Relaxed structures from a DFT study of an As dangling bond (backed by one As, one Ga and one In) near the interface of Al2O3 on As-terminated In0.5Ga0.5As(001)

They can include metastable forms and reference structures, such as a clean host or a free molecule. Learned potentials proposed many of the starting structures, and made any amorphous part.

A reaction's end (Al58As56Ga24H4In24O81), relaxed in HSE06:
247
Lattice="11.849 0 0 0 11.7451 0 -0.5169 -0.4714 31.2563" pbc="T T T"
As 8.001 2.162 0.165
As 4.201 4.767 0.216
H 5.342 5.769 0.312
As 8.268 7.8 0.263
As 1.012 0.843 0.397
As 10.756 4.949 0.41
As 0.771 6.606 0.504
As 10.958 10.988 0.598
As 3.549 9.341 0.653
In 5.991 8.667 1.334
Ga 8.788 0.239 1.72
In 5.797 2.993 1.666
In 11.765 2.95 1.748
Ga 8.956 6.012 1.753
In 11.738 8.721 1.828
Ga 2.781 11.384 1.768
Ga 2.741 5.845 1.915
As 4.193 1.355 3.011
As 7.449 10.249 2.982
As 7.462 4.448 3.116
As 4.335 7.309 3.159
As 10.175 1.537 3.282
As 1.548 4.24 3.325
As 10.175 7.359 3.404
As 1.466 10.112 3.4
In 5.859 -0.064 4.523
In 11.714 -0.061 4.733
Ga 2.942 2.785 4.693
Ga 8.742 2.967 4.686
In -0.061 5.796 4.737
In 5.806 5.794 4.675
Ga 2.969 8.687 4.721
Ga 8.747 8.859 4.675
As 7.386 1.415 6.088
As 7.387 7.325 6.118
As 4.295 10.249 6.116
As 1.52 1.38 6.16
As 4.268 4.277 6.16
As 10.133 4.371 6.18
As 1.548 7.257 6.177
As 10.113 10.239 6.193
Ga 2.885 -0.094 7.616
Ga 8.744 -0.03 7.605
In -0.102 2.864 7.606
Ga 2.869 5.753 7.607
Ga 8.752 5.864 7.606
In -0.104 8.725 7.614
In 5.82 8.76 7.636
In 5.835 2.83 7.653
As 4.227 1.369 9.118
As 10.135 1.399 9.063
As 1.479 4.331 9.084
As 7.401 4.366 9.083
As 4.216 7.24 9.057
As 10.124 7.287 9.101
As 1.495 10.196 9.082
As 7.409 10.241 9.097
In -0.126 -0.079 10.537
Ga 2.839 2.858 10.544
Ga 8.78 2.882 10.515
Ga 2.836 8.673 10.531
In 5.823 -0.084 10.613
In -0.165 5.761 10.551
In 5.765 5.788 10.573
Ga 8.762 8.773 10.574
As 1.433 1.434 11.996
As 7.422 1.463 12.022
As 10.13 4.265 12.049
As 1.42 7.228 12.001
As 7.358 7.28 12.009
As 4.241 10.1 11.991
As 4.185 4.298 12.062
As 10.149 10.226 12.051
Ga 2.839 -0.115 13.299
Ga 8.697 5.756 13.41
Ga 8.809 0.029 13.487
Ga 2.717 5.723 13.483
In -0.138 8.695 13.513
In -0.132 2.833 13.602
In 5.836 2.882 13.559
In 5.796 8.681 13.596
As 4.174 1.29 14.792
As 1.474 10.29 14.819
As 4.051 7.166 14.937
As 10.015 7.183 14.879
As 7.448 10.311 14.892
As 1.413 4.298 15.137
As 7.346 4.461 15.061
As 10.163 1.388 15.151
Ga 8.822 8.823 16.317
Ga 2.88 8.896 16.285
In 5.655 -0.166 16.363
Ga 2.802 2.571 16.401
Ga 8.722 2.97 16.476
In 11.548 5.817 16.498
In -0.054 -0.195 16.596
In 5.533 5.75 16.577
As 0.774 8.014 17.494
As 6.605 7.999 17.509
H 8.442 0.361 17.738
As 2.146 0.618 17.779
As 7.331 1.395 17.757
As 4.576 3.543 17.76
As 10.682 9.512 17.918
As 4.718 9.635 17.865
As 9.991 4.519 18.24
H 1.106 7.734 18.945
Al 2.984 3.918 19.439
O 9.553 -0.276 19.754
O 1.38 4.625 19.753
O 6.847 5.876 19.823
Al -0.195 3.711 19.866
Al 6.884 7.815 19.91
O -0.047 1.923 19.963
Al 8.604 5.687 19.972
Al 1.534 1.025 20.078
Al 7.422 1.721 20.193
O 6.9 9.577 20.222
O 4.451 0.315 20.342
O 8.744 7.457 20.395
Al 10.36 1.013 20.507
O 9.095 2.302 20.526
Al 8.279 10.645 20.53
O 3.786 5.131 20.567
Al 5.565 10.78 20.604
O 2.711 2.472 20.667
O 6.045 2.756 20.719
Al 4.454 1.922 20.791
O 7.064 0.14 20.924
Al 5.44 5.713 20.869
Al 2.096 5.802 21.044
O 5.411 7.477 21.083
O 1.079 -0.162 21.264
O 2.592 7.486 21.399
O 11.111 3.831 21.588
O 8.703 4.924 21.596
O 0.354 6.346 21.594
Al 9.787 8.214 21.668
O -0.361 8.845 21.836
O 9.084 9.841 21.886
Al 9.297 3.291 22.016
Al 4.1 8.28 22.006
O 4.683 9.997 22.014
O 10.456 0.698 22.286
O 6.201 5.09 22.398
Al 1.037 7.817 22.372
Al 0.589 10.361 22.353
O 4.369 2.619 22.517
Al 6.136 3.291 22.47
O 1.954 4.73 22.504
O 7.751 2.511 22.644
Al 0.156 4.948 22.629
Al 2.667 3.162 22.737
Al 7.877 5.847 22.916
O 9.2 7.135 22.987
O 1.874 9.364 23.021
Al 9.68 10.803 23.234
Al 11.374 1.809 23.326
O 1.195 2.391 23.297
Al 4.733 10.939 23.578
O 5.834 0.711 23.744
O 10.066 2.964 23.667
O 4.048 7.682 23.711
O 11.355 10.667 23.818
O 8.407 -0.034 24.014
Al 7.42 1.434 24.006
O 3.483 0.473 24.131
O 1.187 7.264 24.07
O 6.072 3.118 24.318
O 11.404 5.133 24.312
O 7.021 6.97 24.265
Al 4.584 1.903 24.435
O 8.272 4.804 24.368
O 6.062 9.972 24.376
Al 2.524 8.525 24.549
O 8.979 9.382 24.536
O 3.163 3.243 24.618
Al 8.741 7.658 24.638
Al 5.316 7.126 24.791
Al 9.916 4.256 24.891
O 3.697 9.926 24.852
O -0.057 1.333 24.988
Al 7.644 10.395 24.966
Al 6.627 4.617 25.094
Al 1.486 2.331 25.206
O 5.032 5.422 25.266
Al 0.752 6.077 25.311
Al -0.178 -0.342 25.388
Al 2.966 -0.345 25.683
O 7.845 1.62 25.789
Al 3.523 4.553 25.817
O 2.396 5.835 25.941
O 9.531 6.9 25.948
Al 5.251 9.796 25.994
O 1.294 10.697 25.976
O 2.406 1.246 26.302
O 4.882 1.94 26.259
O 0.925 3.594 26.25
O 5.242 8.04 26.31
O 2.163 8.371 26.304
O 9.81 3.399 26.426
O 10.271 -0.008 26.46
Al 9.468 1.615 26.584
O 7.036 10.179 26.6
Al 6.505 2.312 26.726
O 6.778 4.069 26.738
O 0.235 6.672 26.898
O 4.356 11.064 26.883
O 11.082 9.183 27.243
Al 10.505 7.479 27.268
Al 1.064 9.461 27.324
Al 3.457 1.973 27.543
O 3.42 3.788 27.464
Al 2.067 6.913 27.476
Al 1.052 3.589 27.981
Al 5.13 7.56 28.041
Al 10.534 10.743 27.951
O 3.757 6.471 28.242
O 9.318 1.878 28.345
Al 9.633 3.654 28.269
Al 6.714 4.824 28.34
Al 7.627 9.932 28.262
O 6.83 1.94 28.377
O 6.527 6.55 28.393
O 8.407 8.402 28.353
O 0.343 11.054 28.431
Al 4.695 11.157 28.648
O 1.774 2.045 28.654
O 11.294 4.018 28.676
O 1.615 5.214 28.719
O 1.717 8.397 28.654
O 8.964 11.064 28.666
O 8.415 4.843 28.755
O 4.627 9.108 28.767
O 4.4 1.28 28.918
O 10.301 6.677 28.853
Al 3.556 4.839 28.976
O 6.484 11.094 29.024
Al 7.932 0.748 29.165
O 5.375 4.037 29.167
Al 8.388 6.82 29.166
O 2.896 10.994 29.186
Al 1.465 0.37 29.301
Al -0.169 5.629 29.406
Al 2.994 9.226 29.583
Al 5.639 2.314 29.662
H 10.241 10.08 30.426

A reaction's end (Al58As56Ga24H4In24O81), relaxed in HSE06:
247
Lattice="11.849 0 0 0 11.7451 0 -0.5169 -0.4714 31.2563" pbc="T T T"
As 10.939 10.946 0.104
As 7.988 2.187 0.177
As 4.182 4.757 0.211
As 7.939 7.452 0.232
H 5.307 5.77 0.335
As 0.977 0.816 0.379
As 10.717 4.912 0.413
As 0.699 6.613 0.501
H 8.854 8.585 0.656
As 3.485 9.34 0.658
In 5.856 8.739 1.526
Ga 9.036 0.129 1.586
In 5.795 2.94 1.633
In 11.779 2.913 1.728
In 11.698 8.895 1.67
Ga 2.731 11.402 1.761
Ga 2.688 5.841 1.871
Ga 8.981 5.886 1.868
As 7.506 10.283 2.948
As 4.173 1.35 3.001
As 7.411 4.4 3.147
As 4.272 7.262 3.193
As 10.171 1.521 3.258
As 1.53 4.239 3.306
As 10.197 7.438 3.31
As 1.426 10.11 3.38
In 5.86 -0.063 4.488
Ga 8.73 8.841 4.649
In 11.696 -0.06 4.716
Ga 2.923 2.783 4.68
Ga 8.73 2.93 4.672
In 5.787 5.78 4.699
In 11.76 5.825 4.671
Ga 2.918 8.688 4.715
As 1.503 1.377 6.147
As 7.373 1.396 6.083
As 10.12 4.382 6.131
As 7.377 7.323 6.107
As 4.282 10.247 6.081
As 4.242 4.264 6.164
As 1.511 7.248 6.165
As 10.093 10.23 6.173
Ga 2.876 -0.096 7.596
Ga 8.732 -0.047 7.596
In 5.821 2.817 7.646
In -0.12 2.877 7.576
Ga 2.841 5.749 7.598
Ga 8.742 5.853 7.587
In 11.721 8.724 7.605
In 5.8 8.762 7.616
As 10.124 1.401 9.039
As 4.199 7.238 9.039
As 4.213 1.359 9.111
As 1.459 4.325 9.077
As 7.389 4.358 9.067
As 10.107 7.278 9.091
As 1.483 10.193 9.064
As 7.391 10.232 9.089
In -0.137 -0.078 10.518
Ga 2.824 2.852 10.534
Ga 8.768 2.874 10.503
In 11.669 5.758 10.546
Ga 2.822 8.67 10.518
In 5.81 -0.09 10.608
In 5.75 5.784 10.556
Ga 8.745 8.764 10.565
As 1.42 1.428 11.988
As 7.411 1.457 12.014
As 4.174 4.293 12.05
As 10.117 4.257 12.042
As 1.409 7.224 11.993
As 7.343 7.27 12
As 4.226 10.094 11.984
As 10.138 10.222 12.034
Ga 2.827 -0.119 13.295
Ga 8.683 5.748 13.403
Ga 8.8 0.021 13.478
Ga 2.707 5.717 13.476
In -0.15 8.693 13.503
In -0.143 2.828 13.596
In 5.824 2.877 13.552
In 5.783 8.673 13.589
As 4.165 1.284 14.79
As 1.463 10.285 14.815
As 4.042 7.157 14.933
As 10.005 7.176 14.869
As 7.437 10.303 14.884
As 10.154 1.379 15.145
As 1.405 4.289 15.132
As 7.336 4.452 15.058
Ga 8.811 8.815 16.309
Ga 2.872 8.889 16.279
In 5.649 -0.173 16.36
Ga 2.794 2.562 16.405
Ga 8.714 2.961 16.474
In 11.539 5.81 16.489
In -0.061 -0.2 16.596
In 5.526 5.744 16.576
As 0.765 8.007 17.487
As 6.6 7.991 17.513
H 8.441 0.349 17.736
As 2.139 0.608 17.785
As 7.33 1.382 17.759
As 4.57 3.537 17.762
As 10.671 9.503 17.91
As 4.709 9.627 17.86
As 9.99 4.509 18.239
H 1.095 7.727 18.939
Al 2.985 3.916 19.449
O 9.557 -0.29 19.759
O 1.382 4.622 19.76
O 6.849 5.871 19.831
Al -0.191 3.703 19.867
Al 6.885 7.81 19.916
O -0.043 1.913 19.973
Al 8.607 5.682 19.974
Al 1.538 1.014 20.091
Al 7.429 1.711 20.195
O 6.901 9.572 20.225
O 4.458 0.31 20.344
O 8.746 7.451 20.407
Al 10.365 0.997 20.514
O 9.102 2.289 20.527
Al 8.283 10.635 20.54
O 3.789 5.126 20.578
Al 5.572 10.777 20.618
O 2.715 2.466 20.673
O 6.052 2.748 20.722
Al 4.459 1.917 20.794
O 7.071 0.133 20.934
Al 5.444 5.709 20.88
Al 2.096 5.799 21.054
O 5.413 7.473 21.093
O 1.087 -0.168 21.284
O 2.593 7.483 21.412
O 11.11 3.834 21.584
O 8.711 4.917 21.597
O 0.354 6.346 21.604
Al 9.789 8.207 21.68
O -0.362 8.845 21.86
O 9.081 9.831 21.9
Al 9.307 3.281 22.013
Al 4.102 8.277 22.015
O 4.688 9.994 22.024
O 10.465 0.674 22.289
O 6.213 5.082 22.407
Al 1.038 7.813 22.39
Al 0.585 10.363 22.381
O 4.375 2.616 22.519
Al 6.145 3.281 22.472
O 1.949 4.721 22.509
O 7.762 2.504 22.647
Al 0.152 4.944 22.632
Al 2.668 3.154 22.741
Al 7.894 5.838 22.92
O 9.206 7.132 23.004
O 1.87 9.359 23.041
Al 11.381 1.776 23.337
O 1.198 2.376 23.304
Al 9.678 10.779 23.26
Al 4.741 10.936 23.589
O 5.845 0.71 23.749
O 10.078 2.941 23.659
O 4.05 7.682 23.719
O 11.353 10.669 23.852
O 8.414 -0.04 24.032
Al 7.434 1.429 24.014
O 3.491 0.471 24.133
O 1.19 7.248 24.085
O 6.085 3.115 24.32
O 11.401 5.122 24.319
O 7.025 6.95 24.279
Al 4.59 1.902 24.433
O 8.296 4.797 24.372
O 6.066 9.972 24.392
O 8.971 9.381 24.548
O 3.168 3.245 24.616
Al 2.523 8.524 24.565
Al 8.735 7.658 24.652
Al 5.317 7.124 24.796
Al 9.928 4.214 24.891
O 3.701 9.926 24.862
O -0.059 1.332 25.007
Al 7.643 10.399 24.994
Al 6.638 4.625 25.079
Al 1.484 2.335 25.21
O 5.04 5.419 25.261
Al 0.774 6.041 25.319
Al -0.183 -0.341 25.435
Al 2.966 -0.341 25.686
O 7.862 1.612 25.799
Al 3.537 4.553 25.813
O 2.424 5.846 25.944
O 9.501 6.949 26
Al 5.243 9.797 26.008
O 1.304 10.697 25.979
O 0.938 3.623 26.243
O 2.408 1.256 26.3
O 4.885 1.941 26.255
O 5.244 8.037 26.312
O 2.162 8.381 26.318
O 9.824 3.383 26.439
O 10.302 -0.011 26.535
Al 9.476 1.594 26.629
O 7.018 10.173 26.623
Al 6.511 2.311 26.71
O 6.79 4.066 26.719
O 0.253 6.653 26.903
O 4.346 11.069 26.895
Al 10.558 7.484 27.263
O 11.092 9.188 27.304
Al 1.076 9.49 27.356
Al 3.459 1.987 27.54
O 3.434 3.799 27.461
Al 2.095 6.927 27.478
Al 1.063 3.607 27.98
Al 5.152 7.563 28.042
Al 10.547 10.737 28.08
O 3.779 6.476 28.246
Al 9.649 3.666 28.281
Al 6.718 4.802 28.315
Al 7.582 9.976 28.301
O 9.326 1.905 28.384
O 6.835 1.964 28.365
O 6.544 6.531 28.369
O 0.401 11.061 28.427
O 8.308 8.447 28.516
O 1.784 2.064 28.649
O 8.915 11.114 28.627
O 11.307 4.048 28.678
O 8.418 4.856 28.747
O 1.634 5.23 28.714
O 1.741 8.4 28.666
Al 4.689 11.195 28.659
O 10.286 6.694 28.842
O 4.649 9.102 28.777
O 4.4 1.31 28.917
Al 3.567 4.847 28.977
Al 8.379 6.799 29.105
O 6.452 11.138 29.057
Al 7.931 0.787 29.184
O 5.383 4.055 29.174
O 2.925 11.003 29.221
Al 1.49 0.391 29.329
Al -0.147 5.662 29.389
Al 3.022 9.228 29.591
Al 5.655 2.329 29.663
